Relaxed crystal structures

TaIrSi (Pnma), relaxed in r2SCAN+rVV10:
{"group": "Pnma", "cell": {"a": 6.385, "b": 3.771, "c": 7.261}, "sites": [["Ta", "4c", 0.0241, 0.25, 0.1716], ["Ir", "4c", 0.145, 0.25, 0.5652], ["Si", "4c", 0.2683, 0.25, 0.8757]]}

TaVB4 (P6/mmm), relaxed in r2SCAN+rVV10:
{"group": "P6/mmm", "cell": {"a": 3.042, "c": 6.326}, "sites": [["Ta", "1a", 0, 0, 0], ["V", "1b", 0, 0, 0.5], ["B", "4h", "1/3", "2/3", 0.2624]]}

Ta8Zn (I4/mmm), relaxed in r2SCAN+rVV10:
{"group": "I4/mmm", "cell": {"a": 9.607, "c": 3.41}, "sites": [["Ta", "8h", 0.3351, 0.3351, 0], ["Ta", "8i", 0.3312, 0, 0], ["Zn", "2a", 0, 0, 0]]}

Ta6ReAu (Pm-3), relaxed in r2SCAN+rVV10:
{"group": "Pm-3", "cell": {"a": 5.168}, "sites": [["Ta", "6f", 0.2459, 0, 0.5], ["Re", "1a", 0, 0, 0], ["Au", "1b", 0.5, 0.5, 0.5]]}

Ta6ReAu (P4/mmm), relaxed in r2SCAN+rVV10:
{"group": "P4/mmm", "cell": {"a": 3.263, "c": 12.971}, "sites": [["Re", "1a", 0, 0, 0], ["Au", "1b", 0, 0, 0.5], ["Ta", "2h", 0.5, 0.5, 0.1201], ["Ta", "2g", 0, 0, 0.2486], ["Ta", "2h", 0.5, 0.5, 0.3707]]}

TaIr5Al4 (P4/mmm), relaxed in r2SCAN+rVV10:
{"group": "P4/mmm", "cell": {"a": 2.932, "c": 16.022}, "sites": [["Ta", "1a", 0, 0, 0], ["Ir", "1d", 0.5, 0.5, 0.5], ["Ir", "2h", 0.5, 0.5, 0.119], ["Ir", "2h", 0.5, 0.5, 0.3112], ["Al", "2g", 0, 0, 0.2129], ["Al", "2g", 0, 0, 0.4046]]}
